Relaxed structures: Pnma La2TiO5(001) on Fdd2 Sr3As4(010)

2 cells of La2TiO5(001) on 2 of Sr3As4(010), with [010] along [101]; the film is strained by +3.8% and −0.6% in the plane and −1.6% along its normal. The learned potential PET-MAD placed the film on the substrate, for up to three pairs of terminations. DFT then relaxed up to 6 Å on each side of the interface, with the rest of the substrate held and the rest of the film rigid, and the same atoms of each slab alone.

The interface (40 As, 32 La, 80 O, 30 Sr and 16 Ti atoms), relaxed in r2SCAN+rVV10:
198
Lattice="2.9918 7.4358 0 -8.9755 7.4358 0 0 0 57.6" pbc="T T F"
As -1.534 4.974 6.957
As -4.526 12.409 6.957
Sr -4.499 3.936 7.054
Sr 1.485 3.936 7.054
As -6.03 8.73 8.175
As -0.046 8.73 8.175
As -6.018 6.245 8.445
As -0.034 6.245 8.445
Sr -2.989 7.372 8.522
Sr -5.981 14.808 8.522
As -7.562 9.878 9.788
As -1.579 9.878 9.788
Sr -1.609 3.7 9.865
Sr -4.6 11.135 9.865
As -3.116 6.129 11.441
Sr -6.155 7.476 11.373
Sr -0.172 7.476 11.373
As -6.107 13.565 11.441
As -1.482 2.44 12.81
As -4.474 9.876 12.81
Sr -4.48 3.718 12.852
As -1.482 4.996 12.894
Sr -7.472 11.154 12.852
As -4.474 12.432 12.894
Sr -3.142 7.404 14.335
Sr 2.841 7.404 14.335
As -6.093 8.713 14.278
As -0.109 8.713 14.278
Sr -1.646 3.686 15.842
Sr -4.638 11.122 15.842
As -4.597 4.995 15.898
As 1.387 4.995 15.898
As 0.014 1.278 17.282
Sr -5.976 7.436 17.325
Sr 0.008 7.436 17.325
As -2.978 8.714 17.282
As -2.978 6.158 17.367
As -5.969 13.593 17.367
As -1.605 2.441 18.751
Sr 1.345 3.75 18.807
As -4.597 9.877 18.751
Sr -1.646 11.186 18.807
Sr -3.142 7.468 20.314
Sr 2.841 7.468 20.314
As -6.093 6.159 20.371
As -0.109 6.159 20.371
Sr -1.488 3.718 21.797
As -4.474 4.996 21.84
As 1.51 4.996 21.84
As -7.465 9.876 21.755
As -1.482 9.876 21.755
Sr -4.48 11.154 21.797
As -0.143 1.327 23.181
Sr -6.057 7.428 23.227
As -3.056 8.721 23.267
Sr -0.197 7.393 23.394
Sr 1.248 3.716 24.691
As -4.462 12.415 24.74
Sr -1.619 11.154 24.819
As -1.64 5.079 24.997
Sr -5.954 14.719 25.886
As -5.984 8.719 26.037
As -5.969 6.22 26.381
As 0.279 8.355 26.408
As 0.035 5.893 26.65
Sr -2.788 7.774 26.735
As -7.706 9.625 27.487
Sr -5.112 11.41 27.58
Sr -2.212 3.656 27.767
As -2.253 10.764 27.923
O -6.782 10.028 29.053
O -5.963 13.253 29.055
O -2.999 7.902 29.297
La -0.714 0.658 29.538
La 0.911 4.707 29.616
O -3.144 4.845 29.636
O -0.915 3.034 29.778
Ti -2.476 9.583 29.974
O 0.476 6.914 30.184
Ti -3.536 6.431 30.276
O -3.836 10.338 30.943
La -4.306 12.796 30.876
O -5.218 6.71 30.959
La -6.007 9.138 31.184
O -8.032 7.672 31.298
O -1.195 9.527 31.314
O -6.368 11.598 31.424
La -2.259 3.682 31.628
O -2.592 6.222 31.798
O -0.116 4.803 32.2
La -0.35 7.273 32.262
O -1.535 1.502 32.4
Ti -0.048 0.615 32.88
Ti 1.49 4.292 32.873
O -7.653 9.822 32.886
O 2.138 6.373 32.969
O -3.529 12.545 33.12
O -4.877 8.796 33.223
La -2.852 10.192 33.496
La -4.34 6.478 33.569
O -3.684 4.074 33.847
O -2.133 7.837 33.905
O -8.545 8.018 34.673
O -7.049 11.736 34.673
La -6.381 9.335 34.995
La -4.885 13.053 34.995
O -5.815 7.014 35.417
O -4.319 10.732 35.417
Ti -3.284 4.069 35.727
O -3.032 5.976 35.684
Ti -1.788 7.787 35.727
O -1.536 9.694 35.684
O -1.69 3.492 36.272
O -0.194 7.209 36.272
La -0.996 1.078 36.668
La 0.5 4.796 36.668
O 0.98 2.447 36.837
O 2.476 6.165 36.837
O -4.255 4.308 37.32
O -2.759 8.025 37.32
La -4.736 6.658 37.489
La -3.241 10.376 37.489
O -5.431 9.069 37.885
O -3.935 12.787 37.885
Ti -7.025 9.64 38.433
Ti -5.529 13.358 38.433
O -8.265 7.834 38.478
O -6.769 11.552 38.478
O -0.577 5.147 38.74
O 0.919 8.865 38.74
La -2.638 3.758 39.158
La -1.142 7.476 39.158
O -3.306 6.157 39.481
O -1.81 9.875 39.481
O -7.391 9.653 40.271
O -5.895 13.371 40.271
La -0.58 0.897 40.589
La 0.916 4.615 40.589
O -1.143 3.227 41.01
O 0.353 6.945 41.01
O -3.926 4.259 41.272
Ti -3.684 6.155 41.317
O -2.43 7.977 41.272
Ti -2.188 9.873 41.317
O -5.277 6.745 41.849
O -3.781 10.463 41.849
La -5.966 9.155 42.266
La -4.47 12.873 42.266
O -7.946 7.787 42.435
O -6.45 11.505 42.435
O -2.713 5.93 42.916
O -1.217 9.648 42.916
La -2.226 3.579 43.081
La -0.73 7.297 43.081
O -0.042 4.883 43.489
O 1.453 8.6 43.489
Ti 0.054 0.579 44.03
Ti 1.55 4.297 44.03
O -7.67 9.837 44.073
O -6.174 13.555 44.073
O -4.882 8.812 44.34
O -3.386 12.53 44.34
La -4.319 6.474 44.761
La -2.823 10.192 44.761
O -3.652 4.077 45.082
O -2.156 7.795 45.082
O -8.52 8.013 45.867
O -7.024 11.731 45.867
La -6.353 9.323 46.19
La -4.857 13.041 46.19
O -5.791 6.986 46.579
O -4.295 10.704 46.579
O -2.974 5.945 46.837
O -1.478 9.663 46.837
Ti -3.195 4.084 46.859
Ti -1.7 7.802 46.859
O -1.568 3.417 47.175
O -0.072 7.134 47.175
La -1.118 1.121 47.913
La 0.378 4.838 47.913
O -7.939 9.901 48.219
O -6.443 13.619 48.219
O -4.156 4.253 48.493
O -2.66 7.971 48.493
La -4.668 6.603 48.721
La -3.172 10.321 48.721
O -5.417 9.004 48.886
O -3.921 12.722 48.886
Ti -6.876 9.639 49.619
Ti -5.38 13.357 49.619
O -0.726 5.258 49.76
O 0.77 8.976 49.76
O -7.859 7.65 50.033
O -6.363 11.368 50.033
La -2.91 3.714 50.378
La -1.414 7.432 50.378
O -3.323 6.134 50.599
O -1.828 9.852 50.599

The strained slab of Pnma La2TiO5(001) alone (32 La, 80 O and 16 Ti atoms), relaxed in r2SCAN+rVV10:
128
Lattice="2.9918 7.4358 0 -8.9755 7.4358 0 0 0 34.56" pbc="T T F"
O -7.33 9.784 6.627
O -5.836 13.502 6.626
La -0.335 0.952 6.876
La 1.16 4.67 6.878
O -4.248 4.508 7.11
O -2.77 8.224 7.096
O -0.937 3.279 7.353
O 0.559 6.998 7.362
Ti -3.743 6.255 7.515
Ti -2.251 9.964 7.511
O -5.201 6.871 8.268
O -3.704 10.591 8.264
La -5.943 9.27 8.436
La -4.449 12.99 8.438
O -7.916 7.888 8.702
O -6.419 11.605 8.703
O -2.687 5.994 8.923
O -1.197 9.699 8.92
La -2.061 3.626 9.22
La -0.548 7.339 9.239
O -1.552 1.312 9.843
O -0.058 5.017 9.838
Ti 0.057 0.642 10.29
Ti 1.553 4.355 10.29
O -7.67 9.935 10.308
O -6.183 13.658 10.307
O -4.825 8.894 10.586
O -3.332 12.612 10.586
La -4.272 6.558 10.962
La -2.776 10.275 10.962
O -3.579 4.144 11.272
O -2.081 7.861 11.274
O -8.468 8.088 12.072
O -6.972 11.806 12.072
La -6.304 9.406 12.394
La -4.808 13.124 12.394
O -5.738 7.085 12.816
O -4.242 10.803 12.816
Ti -3.207 4.139 13.126
O -2.955 6.046 13.083
Ti -1.711 7.857 13.126
O -1.459 9.764 13.083
O -1.613 3.562 13.671
O -0.117 7.28 13.671
La -0.919 1.149 14.067
La 0.577 4.867 14.067
O -7.919 9.954 14.236
O -6.423 13.671 14.236
O -4.178 4.378 14.719
O -2.682 8.096 14.719
La -4.659 6.728 14.887
La -3.164 10.446 14.887
O -5.354 9.14 15.284
O -3.858 12.857 15.284
Ti -6.948 9.71 15.832
Ti -5.452 13.428 15.832
O -8.188 7.905 15.877
O -6.692 11.623 15.877
O -0.5 5.218 16.139
O 0.996 8.935 16.139
La -2.561 3.828 16.557
La -1.065 7.546 16.557
O -3.229 6.228 16.88
O -1.733 9.945 16.88
O -7.314 9.724 17.67
O -5.818 13.442 17.67
La -0.503 0.968 17.988
La 0.993 4.686 17.988
O -1.066 3.298 18.409
O 0.43 7.016 18.409
O -3.849 4.33 18.671
Ti -3.607 6.225 18.715
O -2.353 8.048 18.671
Ti -2.111 9.943 18.715
O -5.2 6.816 19.248
O -3.704 10.534 19.248
La -5.889 9.226 19.665
La -4.393 12.944 19.665
O -7.869 7.858 19.834
O -6.373 11.576 19.834
O -2.636 6.001 20.315
O -1.14 9.719 20.315
La -2.149 3.65 20.479
La -0.653 7.368 20.479
O -1.461 1.235 20.888
O 0.035 4.953 20.888
Ti 0.131 0.649 21.429
Ti 1.627 4.367 21.429
O -7.593 9.908 21.472
O -6.097 13.626 21.472
O -4.805 8.883 21.739
O -3.309 12.6 21.739
La -4.242 6.545 22.16
La -2.746 10.263 22.16
O -3.575 4.147 22.481
O -2.079 7.865 22.481
O -8.443 8.083 23.266
O -6.947 11.801 23.266
La -6.276 9.393 23.588
La -4.78 13.111 23.588
O -5.714 7.056 23.978
O -4.218 10.774 23.978
O -2.897 6.016 24.236
O -1.401 9.734 24.236
Ti -3.118 4.154 24.257
Ti -1.622 7.872 24.257
O -1.491 3.487 24.574
O 0.005 7.205 24.574
La -1.041 1.191 25.312
La 0.455 4.909 25.312
O -7.862 9.972 25.618
O -6.366 13.69 25.618
O -4.079 4.324 25.891
O -2.583 8.041 25.891
La -4.591 6.674 26.12
La -3.095 10.392 26.12
O -5.34 9.075 26.285
O -3.844 12.793 26.285
Ti -6.799 9.71 27.017
Ti -5.303 13.428 27.017
O -0.649 5.329 27.158
O 0.847 9.047 27.158
O -7.782 7.721 27.432
O -6.286 11.439 27.432
La -2.833 3.785 27.777
La -1.337 7.503 27.777
O -3.246 6.205 27.998
O -1.751 9.922 27.998

The interface (40 As, 32 La, 80 O, 30 Sr and 16 Ti atoms), relaxed in r2SCAN+rVV10:
198
Lattice="2.9918 7.4358 0 -8.9755 7.4358 0 0 0 60.48" pbc="T T F"
As -1.534 4.974 6.989
As -4.526 12.409 6.989
Sr -4.499 3.936 7.085
Sr 1.485 3.936 7.085
As -6.03 8.73 8.206
As -0.046 8.73 8.206
As -6.018 6.245 8.477
As -0.034 6.245 8.477
Sr -2.989 7.372 8.553
Sr -5.981 14.808 8.553
As -7.562 9.878 9.82
As -1.579 9.878 9.82
Sr -1.609 3.7 9.897
Sr -4.6 11.135 9.897
Sr -6.155 7.476 11.405
Sr -0.172 7.476 11.405
As -3.116 6.129 11.473
As -6.107 13.565 11.473
As -1.482 2.44 12.841
As -4.474 9.876 12.841
Sr -4.48 3.718 12.883
As -1.482 4.996 12.926
Sr -7.472 11.154 12.883
As -4.474 12.432 12.926
As -6.093 8.713 14.31
As -0.109 8.713 14.31
Sr -3.142 7.404 14.366
Sr 2.841 7.404 14.366
Sr -1.646 3.686 15.874
As -4.597 4.995 15.93
As 1.387 4.995 15.93
Sr -4.638 11.122 15.874
As 0.014 1.278 17.314
As -2.978 8.714 17.314
As -2.978 6.158 17.398
Sr -5.976 7.436 17.356
Sr 0.008 7.436 17.356
As -5.969 13.593 17.398
As -1.605 2.441 18.783
Sr 1.345 3.75 18.839
As -4.597 9.877 18.783
Sr -1.646 11.186 18.839
Sr -3.142 7.468 20.346
Sr 2.841 7.468 20.346
As -6.093 6.159 20.403
As -0.109 6.159 20.403
Sr -1.488 3.718 21.829
As -7.465 9.876 21.787
As -1.482 9.876 21.787
Sr -4.48 11.154 21.829
As -4.474 4.996 21.871
As 1.51 4.996 21.871
As -3.085 8.716 23.235
As -0.113 1.29 23.255
Sr -6.123 7.43 23.26
Sr -0.141 7.395 23.35
Sr 1.352 3.731 24.79
Sr -1.606 11.154 24.844
As -4.5 12.456 24.877
As -1.581 4.969 25.013
As -5.829 8.855 26.061
As -5.842 6.33 26.248
Sr -2.952 7.583 26.207
As -0.011 8.653 26.347
Sr -8.852 7.379 26.36
As -0.028 6.137 26.529
As -7.308 9.998 27.641
As -1.589 9.899 27.81
Sr -4.439 11.54 27.821
Sr -1.673 3.512 27.889
O -5.721 13.539 28.571
La 1.248 5.299 29.318
O -0.361 3.48 29.933
La -8.544 8.329 29.909
O 1.2 7.426 30.094
O -7.35 8.07 31.604
O 0.774 5.238 31.671
Ti -0.556 3.737 31.816
O -1.063 1.769 31.904
Ti 0.921 7.619 31.914
O -2.103 4.419 32.374
O -0.707 7.997 32.546
La -1.425 10.409 32.832
La -2.985 6.728 32.862
O -4.83 5.26 32.984
O -3.341 9.036 32.963
O 0.337 3.366 33.438
O 1.838 7.067 33.43
La -8.038 8.442 33.678
La -6.734 12.21 33.692
O -6.034 9.964 34.225
O -4.606 13.498 34.248
Ti -5.918 5.514 34.509
O -4.701 7.388 34.544
Ti -4.402 9.288 34.504
O -3.121 11.05 34.573
O -1.884 6.33 34.828
O -0.353 10.059 34.804
La -1.295 3.964 35.219
La 0.197 7.71 35.232
O 0.869 5.295 35.539
O -0.676 1.585 35.578
O -5.517 5.529 36.342
O -4.021 9.247 36.342
La -3.353 6.846 36.664
La -1.857 10.564 36.664
O -2.787 4.525 37.086
O -1.291 8.243 37.086
Ti -0.256 1.58 37.395
O -0.004 3.487 37.352
Ti 1.24 5.298 37.395
O 1.492 7.205 37.352
O -7.638 8.438 37.941
O -6.142 12.156 37.941
La -6.944 6.025 38.337
La -5.448 9.743 38.337
O -4.968 7.394 38.505
O -3.472 11.112 38.505
O -1.228 1.819 38.989
O 0.268 5.537 38.989
La -1.709 4.169 39.157
La -0.213 7.887 39.157
O -2.403 6.58 39.553
O -0.907 10.298 39.553
O -5.237 5.346 40.146
Ti -3.997 7.151 40.101
O -3.741 9.063 40.146
Ti -2.501 10.869 40.101
O -6.525 10.094 40.408
O -5.029 13.812 40.408
La 0.39 1.269 40.827
La 1.886 4.987 40.827
O -0.278 3.668 41.149
O 1.218 7.386 41.149
O -4.363 7.164 41.94
O -2.867 10.882 41.94
La -6.527 5.844 42.258
La -5.032 9.562 42.258
O -7.09 8.174 42.678
O -5.594 11.892 42.678
O -0.898 1.77 42.941
O 0.597 5.488 42.941
Ti -0.656 3.666 42.985
Ti 0.84 7.384 42.985
O -2.249 4.256 43.518
O -0.753 7.974 43.518
La -2.938 6.666 43.935
La -1.442 10.384 43.935
O -4.918 5.298 44.103
O -3.422 9.016 44.103
O 0.315 3.442 44.585
O 1.81 7.159 44.585
La -8.174 8.526 44.749
La -6.678 12.244 44.749
O -5.99 9.829 45.158
O -4.494 13.547 45.158
Ti -5.894 5.526 45.698
O -4.642 7.348 45.742
Ti -4.398 9.243 45.698
O -3.146 11.066 45.742
O -1.854 6.323 46.009
O -0.358 10.041 46.009
La -1.291 3.985 46.43
La 0.204 7.703 46.43
O -0.624 1.588 46.75
O 0.872 5.306 46.75
O -5.541 5.547 47.548
O -4.045 9.264 47.548
La -3.342 6.851 47.893
La -1.846 10.569 47.893
O -2.77 4.507 48.255
O -1.274 8.225 48.255
O -0.021 3.483 48.531
O 1.475 7.201 48.531
Ti -0.253 1.556 48.597
Ti 1.243 5.274 48.597
O -7.592 8.372 48.898
O -6.096 12.09 48.898
La -6.897 6.05 49.42
La -5.402 9.768 49.42
O -5.02 7.456 49.611
O -3.524 11.174 49.611
O -1.31 1.838 50.121
O 0.186 5.556 50.121
La -1.707 4.146 50.237
La -0.211 7.864 50.237
O -2.487 6.563 50.412
O -0.991 10.28 50.412
O -5.324 5.432 51.288
Ti -3.965 7.124 51.258
O -3.828 9.15 51.288
Ti -2.469 10.842 51.258
O -3.738 6.942 53.011
O -2.242 10.66 53.011
O -6.217 7.978 53.171
O -4.721 11.696 53.171
La -6.014 5.777 53.495
La -4.518 9.495 53.495

The strained slab of Pnma La2TiO5(001) alone (32 La, 80 O and 16 Ti atoms), relaxed in r2SCAN+rVV10:
128
Lattice="2.9918 7.4358 0 -8.9755 7.4358 0 0 0 38.4" pbc="T T F"
La -0.017 1.425 7.349
La 1.469 5.046 7.335
O 0.652 7.699 7.615
O -7.214 10.272 7.555
O -0.72 3.845 7.661
O -6.032 14.081 8.198
O 0.596 5.461 9.425
Ti 0.902 7.475 9.373
O -0.819 1.79 9.453
Ti -0.66 3.798 9.483
O -2.169 4.356 10.247
O -0.595 8.061 10.24
La -2.896 6.77 10.503
La -1.401 10.463 10.5
O -4.799 5.348 10.59
O -3.309 9.069 10.582
O 0.392 3.452 11.065
O 1.889 7.157 11.089
La -8.189 8.551 11.298
La -6.668 12.319 11.287
O -7.512 6.241 11.797
O -6.014 9.969 11.769
Ti -5.864 5.614 12.115
Ti -4.375 9.341 12.113
O -4.612 7.426 12.175
O -3.117 11.138 12.176
O -1.822 6.388 12.464
O -0.322 10.115 12.467
La -1.26 4.048 12.839
La 0.236 7.763 12.795
O -0.563 1.638 13.159
O 0.934 5.347 13.158
O -5.479 5.595 13.961
O -3.983 9.313 13.961
La -3.315 6.912 14.283
La -1.819 10.63 14.283
O -2.749 4.591 14.705
O -1.253 8.309 14.705
Ti -0.218 1.646 15.014
O 0.034 3.553 14.971
Ti 1.278 5.364 15.014
O 1.53 7.271 14.971
O -7.599 8.504 15.56
O -6.104 12.222 15.56
La -6.906 6.091 15.956
La -5.41 9.809 15.956
O -4.93 7.46 16.125
O -3.434 11.178 16.125
O -1.189 1.885 16.608
O 0.306 5.602 16.608
La -1.67 4.235 16.776
La -0.175 7.952 16.776
O -2.365 6.646 17.172
O -0.869 10.364 17.172
Ti -3.959 7.217 17.72
Ti -2.463 10.935 17.72
O -5.199 5.411 17.765
O -3.703 9.129 17.765
O -6.487 10.16 18.027
O -4.991 13.878 18.027
La 0.428 1.335 18.446
La 1.924 5.053 18.446
O -0.24 3.734 18.768
O 1.256 7.452 18.768
O -4.325 7.23 19.559
O -2.829 10.948 19.559
La -6.489 5.91 19.877
La -4.994 9.628 19.877
O -7.052 8.24 20.297
O -5.556 11.958 20.297
O -0.86 1.836 20.56
Ti -0.618 3.732 20.604
O 0.636 5.554 20.56
Ti 0.878 7.45 20.604
O -2.211 4.322 21.137
O -0.715 8.04 21.137
La -2.9 6.732 21.554
La -1.404 10.45 21.554
O -4.88 5.364 21.723
O -3.384 9.082 21.723
O 0.353 3.507 22.204
O 1.849 7.225 22.204
La -8.136 8.592 22.368
La -6.64 12.31 22.368
O -7.448 6.177 22.777
O -5.952 9.895 22.777
Ti -5.856 5.591 23.317
Ti -4.36 9.309 23.317
O -4.604 7.414 23.361
O -3.108 11.132 23.361
O -1.816 6.389 23.628
O -0.32 10.107 23.628
La -1.253 4.051 24.049
La 0.243 7.769 24.049
O -0.586 1.654 24.369
O 0.91 5.372 24.369
O -5.503 5.612 25.167
O -4.007 9.33 25.167
La -3.304 6.917 25.512
La -1.808 10.635 25.512
O -2.732 4.573 25.874
O -1.236 8.291 25.874
Ti -0.215 1.621 26.216
O 0.017 3.549 26.15
Ti 1.281 5.339 26.216
O 1.513 7.267 26.15
O -7.554 8.438 26.517
O -6.058 12.155 26.517
La -6.859 6.116 27.039
La -5.363 9.834 27.039
O -4.981 7.522 27.23
O -3.486 11.239 27.23
O -1.272 1.904 27.741
O 0.224 5.622 27.741
La -1.669 4.212 27.856
La -0.173 7.93 27.856
O -2.448 6.628 28.031
O -0.953 10.346 28.031
O -5.286 5.498 28.908
Ti -3.927 7.19 28.877
O -3.79 9.216 28.908
Ti -2.431 10.908 28.877
O -3.7 7.008 30.63
O -2.204 10.726 30.63
O -6.179 8.044 30.79
O -4.683 11.762 30.79
La -5.975 5.843 31.114
La -4.48 9.561 31.114

The interface (40 As, 32 La, 80 O, 30 Sr and 16 Ti atoms), relaxed in r2SCAN+rVV10:
198
Lattice="2.9918 7.4358 0 -8.9755 7.4358 0 0 0 60.48" pbc="T T F"
As -1.534 4.974 7.415
As -4.526 12.409 7.415
Sr -4.499 3.936 7.512
Sr 1.485 3.936 7.512
As -6.03 8.73 8.633
As -0.046 8.73 8.633
As -6.018 6.245 8.903
As -0.034 6.245 8.903
Sr -2.989 7.372 8.98
Sr -5.981 14.808 8.98
As -7.562 9.878 10.246
As -1.579 9.878 10.246
Sr -1.609 3.7 10.323
Sr -4.6 11.135 10.323
Sr -6.155 7.476 11.831
Sr -0.172 7.476 11.831
As -3.116 6.129 11.899
As -6.107 13.565 11.899
As -1.482 2.44 13.268
Sr -4.48 3.718 13.31
As -4.474 9.876 13.268
Sr -7.472 11.154 13.31
As -1.482 4.996 13.352
As -4.474 12.432 13.352
As -6.093 8.713 14.736
As -0.109 8.713 14.736
Sr -3.142 7.404 14.793
Sr 2.841 7.404 14.793
Sr -1.646 3.686 16.3
Sr -4.638 11.122 16.3
As -4.597 4.995 16.356
As 1.387 4.995 16.356
As 0.014 1.278 17.74
As -2.978 8.714 17.74
As -2.978 6.158 17.825
Sr -5.976 7.436 17.783
Sr 0.008 7.436 17.783
As -5.969 13.593 17.825
As -1.605 2.441 19.209
As -4.597 9.877 19.209
Sr 1.345 3.75 19.265
Sr -1.646 11.186 19.265
As -6.093 6.159 20.829
As -0.109 6.159 20.829
Sr -3.142 7.468 20.772
Sr 2.841 7.468 20.772
As -7.465 9.876 22.213
As -1.482 9.876 22.213
Sr -1.488 3.718 22.255
As -4.474 4.996 22.297
As 1.51 4.996 22.297
Sr -4.48 11.154 22.255
As -0.119 1.265 23.609
Sr -6.115 7.348 23.73
Sr -0.207 7.364 23.717
As -3.116 8.72 23.665
Sr 1.319 3.667 25.247
As -1.576 4.912 25.303
Sr -1.583 11.079 25.34
As -4.542 12.313 25.45
Sr -0.001 0.033 26.356
Sr -2.941 7.347 26.637
As -5.939 8.593 26.623
As -0.001 8.644 26.61
As 0.016 6.145 26.732
As -5.966 6.117 26.947
As -7.547 9.757 28.091
As -1.574 9.612 28.267
Sr -4.449 10.867 28.314
Sr -1.6 2.27 29.18
La 1.374 5.243 29.506
O -5.333 12.528 29.691
La -7.485 7.222 29.934
O 2 7.482 30.086
O -0.457 4.067 30.201
O -1.571 2.123 31.705
O 1.154 5.603 31.834
O -6.957 7.986 31.799
Ti 1.277 7.526 31.945
Ti -0.543 3.627 31.973
O -0.351 7.846 32.677
O -1.792 4.512 32.877
La -0.922 10.387 32.871
O -4.484 5.275 33.024
La -2.629 6.783 32.952
O -2.922 9.094 33.036
O 0.699 3.258 33.298
O 2.334 7.368 33.4
La -6.37 12.324 33.64
La -7.404 8.457 33.905
O -7.244 6.031 34.311
O -5.596 10.147 34.266
Ti -5.542 5.5 34.555
O -4.447 7.502 34.555
Ti -3.988 9.384 34.556
O -2.695 11.062 34.661
O -2.926 2.621 34.887
O -1.515 6.411 34.947
La -0.901 4.016 35.278
La 0.593 7.752 35.271
O 1.29 5.328 35.549
O -0.22 1.624 35.632
O -5.11 5.563 36.393
O -3.614 9.281 36.393
La -2.946 6.88 36.715
La -1.45 10.598 36.715
O -2.38 4.559 37.137
O -0.884 8.277 37.137
Ti 0.152 1.614 37.447
O 0.403 3.521 37.404
Ti 1.647 5.332 37.447
O 1.899 7.239 37.404
O -7.23 8.473 37.992
O -5.734 12.19 37.992
La -6.536 6.059 38.388
La -5.04 9.777 38.388
O -4.56 7.428 38.557
O -3.064 11.146 38.557
O -0.82 1.853 39.04
O 0.676 5.57 39.04
La -1.301 4.203 39.209
La 0.195 7.921 39.209
O -3.492 2.896 39.605
O -1.996 6.614 39.605
O -4.83 5.38 40.198
Ti -3.59 7.185 40.153
O -3.334 9.097 40.198
Ti -2.094 10.903 40.153
O -7.613 6.41 40.46
O -6.117 10.128 40.46
La -8.178 8.738 40.878
La -6.683 12.456 40.878
O 0.129 3.702 41.201
O 1.625 7.42 41.201
O -3.956 7.198 41.991
O -2.46 10.916 41.991
La -6.12 5.878 42.309
La -4.624 9.596 42.309
O -6.683 8.208 42.73
O -5.187 11.926 42.73
O -0.491 1.804 42.992
Ti -0.249 3.7 43.037
O 1.005 5.522 42.992
Ti 1.247 7.418 43.037
O -1.842 4.29 43.569
O -0.346 8.008 43.569
La -2.53 6.7 43.986
La -1.034 10.418 43.986
O -4.51 5.332 44.155
O -3.014 9.05 44.155
O 0.722 3.475 44.636
O 2.218 7.193 44.636
La -7.766 8.56 44.8
La -6.271 12.278 44.8
O -7.079 6.146 45.21
O -5.583 9.863 45.21
Ti -5.486 5.56 45.75
Ti -3.99 9.277 45.75
O -4.234 7.382 45.793
O -2.738 11.1 45.793
O -2.943 2.639 46.06
O -1.447 6.357 46.06
La -0.884 4.019 46.481
La 0.612 7.737 46.481
O -0.217 1.622 46.802
O 1.279 5.34 46.802
O -5.056 5.546 47.571
O -3.56 9.264 47.571
La -2.953 6.878 47.908
La -1.457 10.596 47.908
O -2.325 4.524 48.36
O -0.829 8.242 48.36
Ti 0.206 1.585 48.612
O 0.477 3.487 48.569
Ti 1.702 5.303 48.612
O 1.973 7.205 48.569
O -7.112 8.383 48.803
O -5.616 12.101 48.803
La -6.67 6.11 49.519
La -5.175 9.828 49.519
O -4.521 7.451 49.773
O -3.025 11.168 49.773
O -0.854 1.855 50.136
O 0.642 5.573 50.136
La -1.208 4.147 50.32
La 0.287 7.864 50.32
O -2.001 6.531 50.78
O -0.505 10.249 50.78
Ti -3.571 7.162 51.3
Ti -2.075 10.88 51.3
O -4.632 5.351 51.445
O -3.136 9.069 51.445
O -7.361 6.375 51.647
O -5.865 10.093 51.647
O -4.329 7.407 53.113
O -2.833 11.125 53.113
La -6.057 5.946 53.207
La -4.561 9.664 53.207

The strained slab of Pnma La2TiO5(001) alone (32 La, 80 O and 16 Ti atoms), relaxed in r2SCAN+rVV10:
128
Lattice="2.9918 7.4358 0 -8.9755 7.4358 0 0 0 38.4" pbc="T T F"
La -8.34 8.481 7.568
La -6.818 12.187 7.588
O 0.365 3.318 7.659
O 1.859 7.025 7.66
O -7.026 8.049 9.089
O -5.514 11.757 9.112
O -0.778 1.622 9.355
O 0.732 5.334 9.367
Ti -0.304 3.54 9.488
Ti 1.192 7.254 9.488
O -1.883 4.158 10.024
O -0.389 7.873 10.023
La -2.595 6.527 10.536
La -1.099 10.245 10.535
O -4.482 5.108 10.651
O -2.986 8.827 10.65
O 0.672 3.22 11
O 2.17 6.944 10.999
La -7.677 8.288 11.251
La -6.183 12.007 11.265
O -7.212 6 11.942
O -5.717 9.716 11.943
Ti -5.55 5.367 12.178
O -4.307 7.183 12.229
Ti -4.054 9.086 12.178
O -2.812 10.901 12.23
O -1.479 6.144 12.473
O 0.016 9.862 12.472
La -0.882 3.789 12.901
La 0.615 7.508 12.902
O -0.262 1.401 13.214
O 1.233 5.12 13.214
O -5.127 5.339 13.998
O -3.631 9.056 13.998
La -2.963 6.656 14.32
La -1.467 10.374 14.32
O -2.397 4.335 14.742
O -0.901 8.053 14.742
O 0.386 3.297 15.008
O 1.882 7.015 15.008
Ti 0.135 1.389 15.051
Ti 1.631 5.107 15.051
O -7.247 8.248 15.597
O -5.751 11.966 15.597
La -6.553 5.835 15.993
La -5.057 9.553 15.993
O -4.577 7.204 16.162
O -3.081 10.921 16.162
O -0.837 1.628 16.645
O 0.659 5.346 16.645
La -1.318 3.978 16.813
La 0.178 7.696 16.813
O -2.013 6.39 17.209
O -0.517 10.108 17.209
O -4.846 5.155 17.802
Ti -3.607 6.961 17.757
O -3.351 8.873 17.802
Ti -2.111 10.678 17.757
O -6.134 9.904 18.064
O -4.638 13.621 18.064
La -8.195 8.514 18.483
La -6.699 12.232 18.483
O 0.112 3.478 18.805
O 1.608 7.196 18.805
O -3.973 6.974 19.596
O -2.477 10.692 19.596
La -6.137 5.654 19.914
La -4.641 9.372 19.914
O -6.7 7.984 20.334
O -5.204 11.702 20.334
O -0.508 1.58 20.597
Ti -0.266 3.476 20.641
O 0.988 5.298 20.597
Ti 1.23 7.193 20.641
O -1.859 4.066 21.174
O -0.363 7.784 21.174
La -2.547 6.476 21.591
La -1.051 10.194 21.591
O -4.527 5.108 21.759
O -3.031 8.826 21.759
O 0.705 3.251 22.241
O 2.201 6.969 22.241
La -7.783 8.336 22.405
La -6.287 12.054 22.405
O -7.096 5.921 22.814
O -5.6 9.639 22.814
Ti -5.503 5.335 23.354
O -4.251 7.158 23.398
Ti -4.007 9.053 23.354
O -2.755 10.876 23.398
O -1.463 6.133 23.665
O 0.032 9.851 23.665
La -0.901 3.795 24.086
La 0.595 7.513 24.086
O -0.234 1.397 24.406
O 1.262 5.115 24.406
O -5.073 5.322 25.175
O -3.577 9.04 25.175
La -2.97 6.654 25.513
La -1.474 10.372 25.513
O -2.342 4.3 25.965
O -0.846 8.017 25.965
Ti 0.189 1.361 26.217
O 0.46 3.263 26.174
Ti 1.685 5.078 26.217
O 1.956 6.981 26.174
O -7.129 8.159 26.408
O -5.633 11.877 26.408
La -6.687 5.886 27.123
La -5.191 9.604 27.123
O -4.538 7.226 27.378
O -3.042 10.944 27.378
O -0.871 1.631 27.74
O 0.625 5.349 27.74
La -1.225 3.922 27.925
La 0.27 7.64 27.925
O -2.018 6.307 28.385
O -0.522 10.025 28.385
Ti -3.587 6.938 28.905
Ti -2.091 10.655 28.905
O -4.649 5.127 29.05
O -3.153 8.845 29.05
O -7.377 6.151 29.252
O -5.881 9.869 29.252
O -4.346 7.183 30.717
O -2.85 10.9 30.717
La -6.074 5.722 30.811
La -4.578 9.44 30.811
